Relaxed surfaces of LaInIrGeSn (P4/nmm)

Miller indices refer to the conventional cell with roughly a = 4.6 Å, c = 11.1 Å. A slab's termination, or an adsorbate's site, needn't be the most stable one. Unless it was free, the lattice is the bulk crystal's, which may come from another functional.

A (001) slab (4 Ge, 4 In, 4 Ir, 4 La and 4 Sn atoms), relaxed in RPBE with the first 8 atoms held:
20
Lattice="6.5699 0 0 0 6.5699 0 0 0 25.0526" pbc="T T F"
Ge 0 1.642 11.526
Ge 3.285 1.642 11.526
Ge 0 4.927 11.526
Ge 3.285 4.927 11.526
Ir 4.927 0 12.621
Ir 1.642 3.285 12.621
La 1.642 0 13.78
La 4.927 3.285 13.78
Sn 1.215 0.428 7.877
Sn 5.355 2.857 7.877
La 1.79 3.433 9.256
La 4.78 6.422 9.256
Ir 4.906 3.306 10.452
Ir 1.664 6.549 10.452
Sn 1.694 3.336 15.258
Sn 4.876 6.519 15.258
In 0 1.642 17.338
In 3.285 1.642 17.446
In 0 4.927 17.446
In 3.285 4.927 17.631

A (001) slab with C added as an adsorbate (1 C, 4 Ge, 4 In, 4 Ir, 4 La and 4 Sn atoms), relaxed in RPBE with the first 14 atoms held:
21
Lattice="6.5699 0 0 0 6.5699 0 0 0 25.0526" pbc="T T F"
In 3.285 4.927 6.171
In 3.285 1.642 6.356
In 0 4.927 6.356
In 0 1.642 6.465
Sn 1.694 3.336 8.544
Sn 4.876 6.519 8.544
La 1.642 0 10.023
La 4.927 3.285 10.023
Ir 4.927 0 11.182
Ir 1.642 3.285 11.182
Ge 0 1.642 12.277
Ge 3.285 1.642 12.277
Ge 0 4.927 12.277
Ge 3.285 4.927 12.277
Ir 1.66 6.553 13.339
Ir 4.86 3.353 13.505
La 1.732 2.961 14.602
La 5.253 6.479 14.602
C 3.895 4.318 15.26
Sn 2.31 5.905 15.858
Sn 5.214 2.991 16.288

A (001) slab with C added as an adsorbate (1 C, 4 Ge, 4 In, 4 Ir, 4 La and 4 Sn atoms), relaxed in RPBE with the first 14 atoms held:
21
Lattice="6.5699 0 0 0 6.5699 0 0 0 25.0526" pbc="T T F"
In 3.285 4.927 6.171
In 3.285 1.642 6.356
In 0 4.927 6.356
In 0 1.642 6.465
Sn 1.694 3.336 8.544
Sn 4.876 6.519 8.544
La 1.642 0 10.023
La 4.927 3.285 10.023
Ir 4.927 0 11.182
Ir 1.642 3.285 11.182
Ge 0 1.642 12.277
Ge 3.285 1.642 12.277
Ge 0 4.927 12.277
Ge 3.285 4.927 12.277
Ir 4.909 3.303 13.34
Ir 1.661 6.552 13.34
La 4.93 0.002 14.631
La 1.64 3.283 14.632
C 0 1.642 15.868
Sn 1.515 0.127 16.046
Sn 5.055 3.158 16.046

A (001) slab (4 Ge, 4 In, 4 Ir, 4 La and 4 Sn atoms), relaxed in RPBE with the first 14 atoms held:
20
Lattice="6.5699 0 0 0 6.5699 0 0 0 25.0526" pbc="T T F"
In 3.285 4.927 6.171
In 3.285 1.642 6.356
In 0 4.927 6.356
In 0 1.642 6.465
Sn 1.694 3.336 8.544
Sn 4.876 6.519 8.544
La 1.642 0 10.023
La 4.927 3.285 10.023
Ir 4.927 0 11.182
Ir 1.642 3.285 11.182
Ge 0 1.642 12.277
Ge 3.285 1.642 12.277
Ge 0 4.927 12.277
Ge 3.285 4.927 12.277
Ir 1.622 0.015 13.342
Ir 4.946 3.272 13.343
La 5.07 0.141 14.563
La 1.489 3.156 14.563
Sn 4.504 3.681 15.927
Sn 2.051 6.19 15.929

A (001) slab with CH3 added as an adsorbate (1 C, 4 Ge, 3 H, 4 In, 4 Ir, 4 La and 4 Sn atoms), relaxed in RPBE with the first 14 atoms held:
24
Lattice="6.5699 0 0 0 6.5699 0 0 0 25.0526" pbc="T T F"
In 3.285 4.927 6.171
In 3.285 1.642 6.356
In 0 4.927 6.356
In 0 1.642 6.465
Sn 1.694 3.336 8.544
Sn 4.876 6.519 8.544
La 1.642 0 10.023
La 4.927 3.285 10.023
Ir 4.927 0 11.182
Ir 1.642 3.285 11.182
Ge 0 1.642 12.277
Ge 3.285 1.642 12.277
Ge 0 4.927 12.277
Ge 3.285 4.927 12.277
Ir 4.876 3.288 13.405
Ir 1.667 6.567 13.364
La 1.773 3.286 14.508
La 4.786 6.565 14.496
Sn 1.172 0.008 15.953
Sn 5.577 3.289 16.024
H 3.266 2.421 17.456
C 3.956 3.27 17.582
H 3.388 4.213 17.57
H 4.444 3.17 18.561

A (001) slab with CH3 added as an adsorbate (1 C, 4 Ge, 3 H, 4 In, 4 Ir, 4 La and 4 Sn atoms), relaxed in RPBE with the first 14 atoms held:
24
Lattice="6.5699 0 0 0 6.5699 0 0 0 25.0526" pbc="T T F"
Sn 1.215 0.428 6.627
Sn 5.355 2.857 6.627
La 1.79 3.433 8.006
La 4.78 6.422 8.006
Ir 4.906 3.306 9.202
Ir 1.664 6.549 9.202
Ge 0 1.642 10.276
Ge 3.285 1.642 10.276
Ge 0 4.927 10.276
Ge 3.285 4.927 10.276
Ir 4.927 0 11.371
Ir 1.642 3.285 11.371
La 1.642 0 12.53
La 4.927 3.285 12.53
Sn 4.969 0.058 14.017
Sn 1.586 3.242 14.017
In 3.694 4.516 15.813
In 2.941 1.308 16.08
In 0.34 5.275 16.075
In 6.246 1.968 16.418
C 3.541 4.676 18.056
H 2.523 4.428 18.377
H 3.801 5.692 18.373
H 4.254 3.956 18.473

A (001) slab (4 Ge, 4 In, 4 Ir, 4 La and 4 Sn atoms), relaxed in RPBE with the first 14 atoms held:
20
Lattice="6.5699 0 0 0 6.5699 0 0 0 25.0526" pbc="T T F"
In 3.285 4.927 6.171
In 3.285 1.642 6.356
In 0 4.927 6.356
In 0 1.642 6.465
Sn 1.694 3.336 8.544
Sn 4.876 6.519 8.544
La 1.642 0 10.023
La 4.927 3.285 10.023
Ir 4.927 0 11.182
Ir 1.642 3.285 11.182
Ge 0 1.642 12.277
Ge 3.285 1.642 12.277
Ge 0 4.927 12.277
Ge 3.285 4.927 12.277
Ir 4.889 3.288 13.341
Ir 1.681 6.567 13.339
La 4.765 0 14.576
La 1.81 3.286 14.577
Sn 1.209 0.007 15.936
Sn 5.368 3.276 15.936
